Relaxed structures from a DFT study of an N vacancy near the interface of SiO2 on GaN(1-100)

They can include metastable forms and reference structures, such as a clean host or a free molecule. Learned potentials proposed many of the starting structures, and made any amorphous part.

A periodic cell (Ga160H8N159O140Si70, charge +2, net moment 1 μB), relaxed in HSE06:
537
Lattice="12.7344 10.3688 0 -12.7344 10.3688 0 -0.7418 0.9081 25.2844" pbc="T T T"
N -1.846 4.725 0.405
N -1.841 15.072 0.423
N -11.259 10.043 0.522
Ga -1.862 2.789 0.58
Ga 1.447 2.853 0.647
N 1.402 4.783 0.65
N 4.577 4.852 0.631
Ga -1.798 7.952 0.647
Ga 1.396 8.063 0.6
N 10.832 9.86 0.606
N 1.467 10.051 0.604
Ga -1.829 13.094 0.597
N 4.572 15.218 0.63
Ga 1.408 18.412 0.583
N -5.02 4.628 0.694
Ga -4.995 8.033 0.692
Ga 7.736 8.025 0.688
N -1.877 9.904 0.651
Ga 1.41 13.166 0.688
N -5.02 14.986 0.7
N 1.4 15.127 0.667
Ga -1.815 18.279 0.652
Ga -8.178 8.066 0.796
Ga 4.554 8.071 0.8
N -8.132 10.027 0.813
N 4.631 10.025 0.825
Ga -8.123 13.27 0.798
Ga 4.595 13.262 0.804
Ga -0.242 0.419 0.919
N -5.039 10 0.906
N 7.717 10.002 0.893
Ga -5 13.073 0.94
Ga 7.725 13.09 0.934
Ga -0.256 15.762 1.449
N -0.213 2.212 1.53
Ga -3.404 5.391 1.537
Ga -0.25 5.447 1.462
Ga -0.21 10.618 1.499
Ga -3.402 15.726 1.542
Ga -6.565 5.44 1.646
Ga 6.174 5.438 1.648
Ga 2.978 5.507 1.589
N -3.391 7.33 1.624
N -0.183 7.389 1.587
N -0.219 12.574 1.58
Ga 2.974 15.855 1.591
N -3.39 17.682 1.63
N -0.179 17.766 1.587
N -6.578 7.384 1.683
N 2.924 7.441 1.673
N 6.167 7.383 1.682
Ga -3.385 10.587 1.722
Ga 9.355 10.603 1.711
Ga -9.761 10.681 1.667
Ga 2.991 10.659 1.69
N -3.331 12.532 1.726
N 9.415 12.539 1.714
N -9.756 12.622 1.669
N 2.989 12.612 1.683
N 2.912 17.806 1.669
Ga -6.592 10.646 1.826
Ga 6.154 10.647 1.828
N -6.623 12.584 1.832
N 6.122 12.585 1.83
N -0.227 4.771 3.333
Ga -0.218 2.816 3.395
N -3.381 4.785 3.409
N 2.969 4.822 3.426
Ga -0.201 8.022 3.423
N -0.204 9.985 3.376
Ga -0.221 13.194 3.42
N -3.394 15.147 3.418
N -0.228 15.186 3.353
N 2.981 15.186 3.431
Ga -0.2 18.094 3.445
Ga -3.369 2.845 3.508
Ga 2.98 2.879 3.488
Ga -9.783 8.023 3.494
Ga -6.573 8.005 3.521
Ga -3.381 7.982 3.465
Ga 2.942 8.038 3.502
Ga 6.158 8.004 3.522
Ga 9.341 7.962 3.462
N -3.383 9.94 3.524
N 9.384 9.931 3.512
N -9.802 9.99 3.479
N 2.971 9.995 3.498
Ga -3.368 13.187 3.522
Ga 2.977 13.222 3.503
N -6.584 15.18 3.49
N 6.159 15.181 3.488
N -6.595 9.956 3.598
N 6.16 9.956 3.6
Ga -6.584 13.231 3.605
Ga 6.154 13.232 3.604
Ga -1.783 5.429 4.34
Ga 1.351 5.44 4.335
N -1.764 2.182 4.402
N 1.356 2.211 4.375
Ga -4.963 5.433 4.391
Ga 4.548 5.454 4.402
N -8.198 7.398 4.42
N -4.97 7.375 4.416
N -1.773 7.374 4.382
N 1.356 7.386 4.408
N 4.542 7.397 4.42
N 7.767 7.374 4.42
Ga -1.77 10.6 4.383
Ga 1.357 10.627 4.374
N -8.206 12.576 4.45
N -4.965 12.561 4.446
N -1.772 12.564 4.411
N 1.362 12.591 4.379
N 7.789 12.561 4.44
Ga -1.812 15.746 4.367
Ga -4.974 15.793 4.396
Ga 1.379 15.755 4.361
Ga 4.558 15.816 4.404
N -1.79 17.736 4.405
N 1.373 17.75 4.429
Ga -8.179 10.627 4.459
Ga -4.965 10.601 4.452
Ga 4.544 10.622 4.458
Ga 7.756 10.607 4.459
Ga 10.846 10.645 4.499
Ga -11.256 10.68 4.492
N 4.548 12.578 4.455
Ga 1.361 2.86 6.241
N -4.968 4.79 6.226
N -1.794 4.792 6.189
N 1.363 4.799 6.183
N 4.557 4.8 6.232
Ga -1.777 8.014 6.233
Ga 1.372 8.025 6.25
N -11.366 9.966 6.244
N -1.783 9.969 6.219
N 1.371 9.981 6.209
Ga -1.794 13.192 6.247
Ga 1.367 13.198 6.23
N -4.974 15.158 6.231
N -1.798 15.155 6.21
N 1.368 15.161 6.202
N 4.563 15.17 6.236
Ga -1.789 2.85 6.256
Ga -8.184 8.018 6.271
Ga -4.974 8.014 6.26
Ga 4.547 8.023 6.269
Ga 7.756 8.009 6.266
N -8.195 9.973 6.266
N -4.978 9.965 6.27
N 4.551 9.973 6.269
N 7.767 9.965 6.271
N 10.954 9.954 6.257
Ga -8.182 13.219 6.275
Ga -4.97 13.201 6.274
Ga 4.557 13.213 6.276
Ga 7.769 13.208 6.273
Ga -1.779 18.364 6.266
Ga 1.375 18.374 6.282
Ga -0.216 5.438 7.15
Ga 2.953 5.441 7.14
N -9.787 12.567 7.143
N 2.957 12.567 7.146
N -0.213 2.194 7.154
Ga -6.565 5.43 7.156
Ga -3.377 5.428 7.155
N -6.585 7.381 7.163
N -3.367 7.377 7.151
N -0.198 7.385 7.198
N 2.953 7.39 7.196
N 6.149 7.381 7.164
Ga -9.761 10.617 7.2
Ga -6.58 10.61 7.165
Ga -3.372 10.605 7.159
Ga -0.205 10.604 7.161
Ga 2.951 10.611 7.165
Ga 6.148 10.61 7.168
Ga 9.34 10.612 7.195
N -6.577 12.567 7.159
N -3.381 12.563 7.181
N -0.213 12.562 7.156
N 6.17 12.567 7.159
N 9.363 12.563 7.177
Ga -6.572 15.798 7.156
Ga -3.385 15.785 7.167
Ga -0.215 15.787 7.162
Ga 2.962 15.798 7.151
N -3.371 17.741 7.161
N -0.198 17.746 7.209
N 2.958 17.755 7.204
Ga -0.205 20.985 7.194
Ga -0.223 2.84 8.995
N -3.378 4.785 8.99
N -0.22 4.794 8.983
N 2.953 4.795 8.964
Ga -6.589 8.014 9.01
Ga -3.361 8.016 8.99
Ga 6.142 8.014 9.011
N -9.778 9.966 9.003
N -6.592 9.965 8.979
N -3.381 9.972 8.985
N -0.204 9.966 8.987
N 2.958 9.97 8.987
N 6.148 9.965 8.981
N 9.354 9.967 9.001
Ga -9.773 13.209 8.979
Ga -6.57 13.209 8.996
Ga -3.392 13.2 9.027
Ga -0.223 13.2 8.989
Ga 2.963 13.202 8.976
Ga 6.168 13.209 8.996
Ga 9.344 13.206 9.03
N -6.566 15.162 8.988
N -3.382 15.152 8.999
N -0.22 15.16 8.994
N 2.957 15.162 8.973
N 6.173 15.162 8.988
Ga -3.366 18.378 9.003
N -0.203 20.331 9.001
Ga -0.179 8.018 9.06
Ga 2.956 8.026 9.061
Ga -0.178 18.38 9.079
Ga 2.96 18.388 9.073
N -1.799 2.198 9.939
N 1.37 2.175 9.86
Ga -4.963 5.405 9.939
Ga 4.557 5.44 9.878
Ga 1.371 5.456 9.91
N -4.968 7.358 9.856
N -1.78 7.367 9.947
N 7.763 7.356 9.861
Ga -8.177 10.592 9.921
Ga -4.996 10.622 9.875
Ga -1.788 10.607 9.911
Ga 1.38 10.579 9.939
Ga 4.551 10.591 9.911
Ga 7.733 10.623 9.887
Ga 10.946 10.608 9.927
N 1.371 12.545 9.859
N -8.17 12.552 9.864
N -4.996 12.578 9.947
N -1.801 12.568 9.938
N 4.57 12.553 9.864
N 7.744 12.579 9.949
Ga -4.969 15.771 9.942
Ga 1.373 15.819 9.917
Ga 4.562 15.806 9.882
Ga -1.803 5.414 9.953
N -8.18 7.388 9.98
N 4.55 7.389 9.976
Ga -11.353 10.58 9.955
Ga -1.806 15.776 9.96
N -1.781 17.733 9.954
N 1.401 7.399 10.074
N 1.403 17.766 10.082
Ga 1.377 2.869 11.645
Ga -4.96 8.032 11.646
Ga 1.377 13.235 11.642
N 1.361 4.83 11.712
N 4.56 4.798 11.674
Ga 7.772 8.03 11.651
N 10.949 9.949 11.73
N -8.201 9.954 11.73
N -5.013 9.976 11.668
N -1.785 9.951 11.72
N 4.533 9.955 11.724
N 7.722 9.975 11.676
Ga -8.18 13.211 11.671
Ga 4.555 13.21 11.67
N 1.362 15.199 11.719
N 4.563 15.167 11.678
Ga -1.792 2.847 11.785
N -4.945 4.773 11.793
N -1.827 4.794 11.798
Ga -1.774 8.003 11.775
Ga 4.574 8.021 11.849
N -11.349 9.927 11.767
N 1.386 9.929 11.756
Ga -5.022 13.198 11.817
Ga -1.793 13.213 11.782
Ga 7.714 13.2 11.82
N -4.949 15.14 11.795
N -1.829 15.161 11.805
Ga -1.776 18.369 11.785
Ga -8.156 8.019 11.854
Ga 1.413 8.011 12.021
Ga 1.415 18.377 12.033
N -9.784 12.59 12.517
N 2.951 12.592 12.515
N -0.164 2.143 12.613
N -6.481 7.328 12.605
N 6.249 7.328 12.606
N -3.412 7.42 12.643
Ga -3.408 10.578 12.59
Ga 9.324 10.577 12.6
N -3.397 12.511 12.636
N -0.163 12.512 12.609
N 9.339 12.511 12.639
N -3.415 17.785 12.648
Ga -0.212 5.368 12.749
Ga 2.984 5.407 12.655
Ga -6.596 10.541 12.669
Ga -0.201 10.543 12.692
Ga 6.133 10.541 12.67
Ga -9.771 10.612 12.725
Ga 2.961 10.612 12.717
N -6.642 12.504 12.721
N 6.093 12.503 12.722
Ga -6.59 15.741 12.653
Ga 6.149 15.741 12.654
Ga 2.987 15.774 12.659
Ga -0.202 20.912 12.703
Ga -3.391 5.441 12.811
Ga -0.213 15.732 12.755
Ga -3.395 15.804 12.815
N -0.241 7.32 12.903
N -0.242 17.687 12.909
N 3.1 7.364 13.099
N 3.103 17.733 13.105
H -3.369 12.781 13.62
H 9.368 12.784 13.622
O 2.883 4.439 14.149
Si 0.04 2.76 14.246
O -0.18 4.339 14.244
O -6.637 9.527 14.183
O 6.095 9.527 14.184
O -3.576 9.769 14.181
O 9.16 9.766 14.19
H -9.847 10.272 14.205
H 2.886 10.272 14.197
Si 0.038 13.123 14.244
Si -9.839 13.225 14.161
Si 2.893 13.224 14.16
O -0.188 14.701 14.249
O -6.75 14.769 14.175
O 2.882 14.808 14.154
O 5.987 14.767 14.175
Si -6.358 7.958 14.254
Si 6.371 7.958 14.255
Si -3.516 8.177 14.252
O -0.223 9.608 14.26
Si -6.978 13.201 14.33
Si 5.753 13.199 14.33
Si -3.519 18.542 14.257
O -0.23 19.976 14.269
Si -0.583 8.074 14.513
Si -0.587 18.44 14.518
O -3.268 5.045 14.585
O -3.289 15.399 14.588
O 1.509 2.293 14.777
O -8.462 12.713 14.813
O 1.508 12.659 14.774
O 4.27 12.712 14.81
O -7.52 7.067 14.935
O 5.209 7.067 14.935
Si 3.634 7.475 14.885
O -4.902 7.594 14.883
O 7.827 7.593 14.886
O -2.128 7.754 14.93
Si 3.64 17.846 14.892
O -2.131 18.115 14.934
O -1.082 12.288 15.048
O -1.084 1.937 15.057
O -6.067 12.522 15.44
O 6.655 12.518 15.445
O -9.031 8.911 15.683
O 3.692 8.909 15.677
O 2.849 6.443 15.84
O 0.16 7.385 15.758
O 2.855 16.816 15.848
O 0.161 17.75 15.76
Si -3.384 4.725 16.155
Si -3.386 15.076 16.159
O -4.844 4.144 16.486
O -4.845 14.509 16.521
Si -1.369 2.319 16.597
O -2.357 3.56 16.595
Si -1.374 12.662 16.589
O -2.367 13.899 16.58
Si -5.473 13.074 16.832
Si 7.267 13.084 16.823
O 8.252 11.868 17.139
O -4.497 11.853 17.155
O -3.114 16.237 17.246
O 0.029 2.752 17.265
O -3.148 5.886 17.251
Si -8.832 9.165 17.289
Si 3.891 9.161 17.283
O 0.021 13.096 17.26
Si 0.094 7.581 17.378
O -1.964 11.401 17.398
O 10.781 11.426 17.411
Si 0.098 17.957 17.378
Si 2.784 6.413 17.471
Si 2.786 16.787 17.479
O 0.39 9.156 17.59
O -9.936 10.297 17.643
O 2.784 10.287 17.639
O 0.404 19.532 17.577
O 1.245 6.584 17.929
O 1.245 16.958 17.934
O -9.109 7.714 17.967
O 3.627 7.707 17.959
O -7.449 9.63 18.014
O 5.275 9.634 18.002
O -6.447 13.323 18.077
O 6.317 13.348 18.084
O 3.415 5.097 18.154
O -1.255 7.272 18.188
Si -3.371 11.451 18.194
Si 9.363 11.46 18.189
O 3.421 15.474 18.165
O -1.253 17.664 18.188
Si -11.293 9.998 18.472
Si 1.434 9.988 18.48
Si -2.625 6.543 18.623
Si -2.616 16.914 18.616
Si 0.433 2.518 18.808
O -3.694 10.03 18.806
O 9.037 10.033 18.787
Si 0.433 12.877 18.803
O -11.924 11.345 19.046
O 1.643 3.471 19.137
O 0.811 11.338 19.056
O 1.648 13.834 19.109
O -3.801 17.887 19.118
O -3.788 7.521 19.157
Si 3.101 4.038 19.346
O -3.309 12.607 19.325
O 9.412 12.606 19.333
Si 3.105 14.393 19.337
O -8.584 13.195 19.405
O 4.156 13.181 19.371
Si -7.003 12.936 19.531
Si 5.738 12.939 19.521
Si -7.102 9.853 19.608
Si 5.627 9.862 19.593
O 1.841 9.018 19.682
O 1.837 19.401 19.681
O -0.783 2.94 19.764
Si -4.174 8.915 19.846
Si 8.548 8.907 19.813
O 6.048 11.399 19.835
O -0.776 13.313 19.76
O -2.313 5.596 19.928
O -6.708 11.396 19.859
O -2.302 15.99 19.934
O 6.939 8.995 20.032
O -5.787 8.998 20.054
Si -2.138 2.4 20.422
Si -2.13 12.77 20.422
O -8.413 9.547 20.533
O 4.317 9.582 20.524
O -6.345 13.797 20.745
O 3.124 4.703 20.81
Si -9.814 8.77 20.822
Si 2.922 8.798 20.837
O 6.369 13.794 20.754
O 3.137 15.031 20.814
O 3.323 7.259 20.933
O 3.291 17.59 20.893
O -1.832 11.294 20.972
O 10.895 11.289 20.968
O -4.577 5.324 21.166
O 5.484 5.835 21.228
O -3.307 9.114 21.22
O 9.423 9.097 21.186
O -4.567 15.707 21.165
O 5.474 16.207 21.231
Si -2.977 5.078 21.315
Si -2.968 15.453 21.315
O -2.644 3.497 21.492
Si 3.886 5.905 21.525
O -2.638 13.876 21.478
Si -6.042 15.167 21.538
Si 6.678 15.165 21.541
Si 3.873 16.256 21.517
O -0.672 8.998 21.784
Si -2.016 9.922 21.793
O -0.674 19.35 21.753
Si -2.02 20.268 21.754
O -10.666 9.129 22.144
O 2.069 9.177 22.148
O -2.4 5.762 22.708
O -2.388 16.131 22.711
Si 0.589 9.303 22.788
Si 0.585 19.651 22.758
O 3.501 5.803 23.11
O -12.402 10.882 23.067
O 0.318 10.886 23.125
O 3.482 16.176 23.102
O -6.03 15.067 23.168
O 6.69 15.068 23.172
O -2.201 10.427 23.316
O 10.524 10.385 23.289
O -4.512 11.055 23.837
O 8.198 11.071 23.775
O -10.061 11.282 23.779
O -4.471 6.632 23.949
O -7.292 11.083 23.893
O 5.435 11.1 23.893
O 2.633 11.29 23.853
O -4.456 16.99 23.97
Si -2.866 6.488 24.083
O -7.112 6.844 24.145
Si -2.853 16.827 24.098
O 0.529 18.819 24.14
Si -5.842 5.879 24.244
O 5.642 6.843 24.151
O 0.56 8.443 24.154
Si 9.723 11.371 24.228
Si -11.582 11.673 24.169
Si -5.831 16.235 24.25
Si -2.977 11.412 24.285
Si 1.097 11.674 24.261
O -2.494 2.518 24.424
O 0.774 2.845 24.352
Si 4.049 6.638 24.363
O -2.288 7.932 24.375
O -2.634 12.975 24.371
O 0.788 13.236 24.37
Si 4.032 17.001 24.36
O -2.267 18.274 24.389
O -9.279 8.104 24.53
O 3.482 8.111 24.525
H -5.697 8.749 24.463
H 7.078 8.755 24.458
Si -5.861 11.551 24.546
Si 6.864 11.563 24.536
Si -8.683 11.689 24.488
Si 4.034 11.692 24.502
O -8.668 13.279 24.545
O 4.107 13.282 24.553
O -5.787 13.123 24.663
O 7.023 13.128 24.66
H 0.69 6.05 24.977
H 0.693 16.36 24.982
